Relaxed surfaces of Hf7ZrO16 (I-4m2)

Miller indices refer to the conventional cell with roughly a = 7.2 Å, c = 10.5 Å. A slab's termination, or an adsorbate's site, needn't be the most stable one. Unless it was free, the lattice is the bulk crystal's, which may come from another functional.

A (001) slab (56 Hf, 128 O and 8 Zr atoms), relaxed in r2SCAN with the first 64 atoms held:
192
Lattice="10.1252 0 0 0 20.2505 0 0 0 24.8565" pbc="T T F"
Hf 2.531 0.001 11.13
Hf 7.594 -0.001 11.13
Hf 0.001 2.531 11.13
Hf 5.062 2.531 11.13
Hf 2.531 5.062 11.13
Hf 7.594 5.064 11.13
Hf -0.001 7.594 11.13
Hf 5.064 7.594 11.13
Hf 2.531 10.126 11.13
Hf 7.594 10.124 11.13
Hf 0.001 12.657 11.13
Hf 5.062 12.657 11.13
Hf 2.531 15.187 11.13
Hf 7.594 15.189 11.13
Hf -0.001 17.719 11.13
Hf 5.064 17.719 11.13
O 6.33 1.267 12.15
O 8.858 3.796 12.15
O 1.267 6.33 12.15
O 3.796 8.858 12.15
O 6.33 11.392 12.15
O 8.858 13.921 12.15
O 1.267 16.455 12.15
O 3.796 18.984 12.15
O 1.257 1.257 12.151
O 3.805 3.805 12.151
O 6.32 6.32 12.151
O 8.868 8.868 12.151
O 1.257 11.383 12.151
O 3.805 13.93 12.151
O 6.32 16.445 12.151
O 8.868 18.993 12.151
O 3.789 1.273 12.706
O 8.858 1.268 12.714
O 1.273 3.789 12.706
O 6.33 3.795 12.714
O 3.795 6.33 12.714
O 8.852 6.336 12.706
O 1.268 8.858 12.714
O 6.336 8.852 12.706
O 3.789 11.399 12.706
O 8.858 11.393 12.714
O 1.273 13.914 12.706
O 6.33 13.92 12.714
O 3.795 16.455 12.714
O 8.852 16.461 12.706
O 1.268 18.983 12.714
O 6.336 18.977 12.706
Hf 0 0 13.733
Zr 5.063 0 13.733
Hf 2.531 2.531 13.739
Hf 7.594 2.531 13.728
Zr 0 5.063 13.733
Hf 5.063 5.063 13.733
Hf 2.531 7.594 13.728
Hf 7.594 7.594 13.739
Hf 0 10.125 13.733
Zr 5.063 10.125 13.733
Hf 2.531 12.657 13.739
Hf 7.594 12.657 13.728
Zr 0 15.188 13.733
Hf 5.063 15.188 13.733
Hf 2.531 17.719 13.728
Hf 7.594 17.719 13.739
O 9.307 0.819 7.506
O 3.81 1.252 7.543
O 6.794 3.331 7.506
O 1.281 3.781 7.54
O 4.244 5.881 7.506
O 8.872 6.315 7.543
O 1.731 8.394 7.506
O 6.344 8.843 7.54
O 9.307 10.944 7.506
O 3.81 11.377 7.543
O 6.794 13.457 7.506
O 1.281 13.906 7.54
O 4.244 16.007 7.506
O 8.872 16.44 7.543
O 1.731 18.519 7.506
O 6.344 18.968 7.54
Hf 8.073 2.052 8.437
Zr 5.542 4.583 8.409
Hf 3.01 7.115 8.437
Zr 0.48 9.646 8.409
Hf 8.073 12.178 8.437
Zr 5.542 14.708 8.409
Hf 3.01 17.24 8.437
Zr 0.48 19.771 8.409
Hf 5.048 0.014 8.467
Hf 2.515 2.548 8.471
Hf 10.111 5.077 8.467
Hf 7.577 7.61 8.471
Hf 5.048 10.14 8.467
Hf 2.515 12.673 8.471
Hf 10.111 15.202 8.467
Hf 7.577 17.735 8.471
O 6.595 0.994 9.345
O 9.131 3.53 9.346
O 1.532 6.057 9.345
O 4.068 8.593 9.346
O 6.595 11.119 9.345
O 9.131 13.656 9.346
O 1.532 16.182 9.345
O 4.068 18.718 9.346
O 1.536 1.004 9.355
O 4.058 3.526 9.355
O 6.599 6.067 9.355
O 9.121 8.589 9.355
O 1.536 11.13 9.355
O 4.058 13.651 9.355
O 6.599 16.192 9.355
O 9.121 18.714 9.355
O 4.093 0.97 10.207
O 8.992 1.133 10.184
O 1.553 3.509 10.205
O 6.472 3.653 10.185
O 9.155 6.033 10.207
O 3.929 6.196 10.184
O 6.616 8.572 10.205
O 1.409 8.716 10.185
O 4.093 11.095 10.207
O 8.992 11.258 10.184
O 1.553 13.635 10.205
O 6.472 13.779 10.185
O 9.155 16.158 10.207
O 3.929 16.321 10.184
O 6.616 18.697 10.205
O 1.409 18.841 10.185
O 6.619 0.989 14.663
O 1.391 1.143 14.679
O 4.079 3.511 14.659
O 8.977 3.667 14.685
O 1.556 6.052 14.663
O 6.453 6.206 14.679
O 9.142 8.574 14.659
O 3.914 8.729 14.685
O 6.619 11.114 14.663
O 1.391 11.269 14.679
O 4.079 13.636 14.659
O 8.977 13.792 14.685
O 1.556 16.177 14.663
O 6.453 16.331 14.679
O 9.142 18.699 14.659
O 3.914 18.855 14.685
O 4.046 1.012 15.529
O 9.124 0.999 15.519
O 1.52 3.545 15.513
O 6.579 3.543 15.516
O 4.061 6.062 15.519
O 9.109 6.074 15.529
O 1.516 8.606 15.516
O 6.582 8.608 15.513
O 4.046 11.137 15.529
O 9.124 11.125 15.519
O 1.52 13.67 15.513
O 6.579 13.669 15.516
O 4.061 16.187 15.519
O 9.109 16.2 15.529
O 1.516 18.731 15.516
O 6.582 18.733 15.513
Hf 7.573 0.023 16.399
Hf 0.474 2.057 16.434
Hf 5.039 2.555 16.4
Hf 8.064 4.586 16.438
Hf 2.51 5.085 16.399
Hf 5.537 7.119 16.434
Hf 10.102 7.618 16.4
Hf 3.001 9.648 16.438
Hf 7.573 10.148 16.399
Hf 0.474 12.182 16.434
Hf 5.039 12.68 16.4
Hf 8.064 14.711 16.438
Hf 2.51 15.21 16.399
Hf 5.537 17.244 16.434
Hf 10.102 17.743 16.4
Hf 3.001 19.773 16.438
O 1.711 0.812 17.348
O 6.338 1.261 17.324
O 9.309 3.342 17.346
O 3.8 3.788 17.326
O 6.774 5.875 17.348
O 1.276 6.323 17.324
O 4.246 8.405 17.346
O 8.863 8.85 17.326
O 1.711 10.937 17.348
O 6.338 11.386 17.324
O 9.309 13.468 17.346
O 3.8 13.913 17.326
O 6.774 16 17.348
O 1.276 16.449 17.324
O 4.246 18.53 17.346
O 8.863 18.976 17.326
